Relaxed structures: R-3m CuGaO2(01-12) on P4/nmm BaHCl(001)

2 cells of CuGaO2(01-12) on 2 of BaHCl(001), with [01-1-1] along [110]; the film is strained by +4.4% and +3.4% in the plane and −3.1% along its normal. The learned potential PET-MAD placed the film on the substrate, for up to three pairs of terminations. DFT then relaxed up to 6 Å on each side of the interface, with the rest of the substrate held and the rest of the film rigid, and the same atoms of each slab alone.

The interface (12 Ba, 12 Cl, 18 Cu, 18 Ga, 12 H and 36 O atoms), relaxed in r2SCAN+rVV10:
108
Lattice="4.369 4.369 0 -4.369 4.369 0 0 0 56" pbc="T T F"
Cl -2.184 4.371 7.442
Cl 2.185 4.371 7.442
Ba 0.003 2.184 8.48
Ba 0.002 6.553 8.48
H 2.18 2.182 9.974
H -0.001 4.366 9.974
H 2.18 6.551 9.974
H -0.001 8.735 9.974
Ba -2.188 4.371 11.461
Ba 2.181 4.371 11.461
Cl 0 2.185 12.454
Cl 0 6.554 12.454
Cl -2.184 4.369 14.656
Cl 2.185 4.369 14.656
Ba 0 2.185 15.652
Ba 0 6.554 15.652
H 0 0 17.149
H -2.185 2.185 17.149
H 2.185 2.185 17.149
H 0 4.369 17.149
Ba -2.184 4.369 18.646
Ba 2.185 4.369 18.646
Cl 0 2.185 19.641
Cl 0 6.554 19.641
Cl -2.184 4.369 21.844
Cl 2.185 4.369 21.844
Ba -0.011 6.544 22.793
Ba 0.008 2.194 22.885
H -0.017 4.42 24.316
H -2.135 6.538 24.316
H 2.134 6.561 24.325
H 0.006 8.689 24.325
Ba 2.204 4.391 25.74
Ba -2.255 4.301 25.9
Cl 0.097 2.285 26.531
Cl -0.145 6.415 26.787
O -0.005 0.024 28.794
O -2.172 2.194 28.794
Ga 0.301 6.867 29.185
Cu 1.254 1.338 29.285
Cu -0.859 3.453 29.286
Ga 2.565 4.763 29.354
O 2.596 2.656 29.591
O 0.46 4.794 29.591
O 0.457 7.024 31.123
O 2.661 4.859 31.227
Ga 0.65 5.051 31.539
Ga -1.517 7.216 31.539
Cu -0.417 1.781 31.637
Cu -2.617 3.95 31.558
O 0.875 3.073 31.996
O -1.324 5.242 31.986
O 3.12 3.123 33.449
O 0.923 5.32 33.449
Cu 0.042 0.057 33.907
Cu -2.143 2.241 33.907
Ga 1.136 3.332 33.906
Ga -1.048 5.516 33.906
O 1.346 1.352 34.397
O -0.838 3.536 34.397
O 1.478 3.688 35.795
O -0.707 5.872 35.795
Ga 1.692 1.704 36.286
Ga -0.492 3.888 36.286
Cu 2.783 4.982 36.287
Cu 0.598 7.167 36.287
O -0.282 1.908 36.777
O -2.466 4.093 36.777
O 2.034 2.06 38.175
O -0.15 4.244 38.175
Ga 0.064 2.26 38.666
Cu 3.339 3.354 38.668
Ga -2.12 4.445 38.666
Cu 1.154 5.539 38.668
O 0.274 0.28 39.157
O -1.91 2.465 39.157
O 0.406 2.616 40.556
O -1.778 4.801 40.556
Ga 0.621 0.632 41.047
Ga -1.564 2.817 41.047
Cu 1.711 3.911 41.048
Cu -0.474 6.095 41.048
O 3.015 5.205 41.538
O 0.831 7.39 41.538
O 0.963 0.988 42.936
O -1.222 3.172 42.936
Ga -1.008 1.188 43.427
Cu 2.267 2.282 43.428
Ga -3.192 3.373 43.427
Cu 0.083 4.467 43.428
O 3.572 3.577 43.918
O 1.387 5.762 43.918
O -0.725 1.468 45.345
O -2.91 3.653 45.345
Cu 0.569 2.759 45.737
Cu -1.615 4.943 45.737
Ga 3.858 3.867 45.823
Ga 1.674 6.051 45.823
O 1.861 4.052 46.169
O -0.323 6.236 46.169
O 4.07 4.079 47.777
O 1.885 6.263 47.777
Cu 1.036 1.04 48.088
Cu -1.149 3.224 48.088
Ga 1.962 4.148 48.071
Ga -0.223 6.333 48.071
O 2.328 2.33 48.567
O 0.143 4.515 48.567

The strained slab of R-3m CuGaO2(01-12) alone (18 Cu, 18 Ga and 36 O atoms), relaxed in r2SCAN+rVV10:
72
Lattice="4.369 4.369 0 -4.369 4.369 0 0 0 33.6" pbc="T T F"
O 0.002 0.022 6.92
O -2.182 2.206 6.921
Cu 1.294 1.312 7.388
Cu -0.89 3.496 7.388
Ga 2.551 4.755 7.408
Ga 0.366 6.939 7.408
O 2.627 2.644 7.693
O 0.442 4.828 7.693
O 2.649 4.851 9.306
O 0.464 7.036 9.306
Cu -0.427 1.775 9.732
Ga 2.839 2.857 9.655
Cu -2.611 3.959 9.732
Ga 0.654 5.041 9.655
O 0.868 3.069 10.109
O -1.317 5.254 10.109
O 3.114 3.133 11.568
O 0.93 5.318 11.568
Cu 0.043 0.063 12.029
Cu -2.141 2.247 12.029
Ga 1.138 3.338 12.027
Ga -1.047 5.522 12.027
O 1.348 1.358 12.518
O -0.836 3.542 12.518
O 1.48 3.694 13.916
O -0.705 5.878 13.916
Ga 1.694 1.71 14.408
Ga -0.49 3.894 14.408
Cu 2.784 4.988 14.409
Cu 0.6 7.173 14.409
O -0.28 1.914 14.899
O -2.465 4.099 14.899
O 2.036 2.066 16.297
O -0.148 4.25 16.297
Ga 0.066 2.266 16.788
Cu 3.341 3.36 16.789
Ga -2.118 4.451 16.788
Cu 1.156 5.545 16.789
O 0.276 0.286 17.279
O -1.908 2.471 17.279
O 0.408 2.622 18.677
O -1.776 4.807 18.677
Ga 0.623 0.638 19.168
Ga -1.562 2.823 19.168
Cu 1.713 3.916 19.169
Cu -0.472 6.101 19.169
O 3.017 5.212 19.659
O 0.833 7.396 19.659
O 0.965 0.994 21.057
O -1.22 3.179 21.057
Ga -1.006 1.194 21.548
Cu 2.269 2.288 21.549
Ga -3.19 3.379 21.548
Cu 0.085 4.473 21.549
O 3.574 3.583 22.039
O 1.389 5.768 22.039
O -0.724 1.474 23.466
O -2.908 3.659 23.466
Cu 0.571 2.764 23.858
Ga 3.86 3.873 23.944
Cu -1.613 4.949 23.858
Ga 1.676 6.058 23.944
O 1.863 4.058 24.291
O -0.321 6.242 24.291
O 4.072 4.085 25.899
O 1.887 6.269 25.899
Cu 1.038 1.046 26.209
Cu -1.147 3.23 26.209
Ga 1.963 4.154 26.192
Ga -0.221 6.339 26.192
O 2.33 2.336 26.688
O 0.145 4.521 26.688
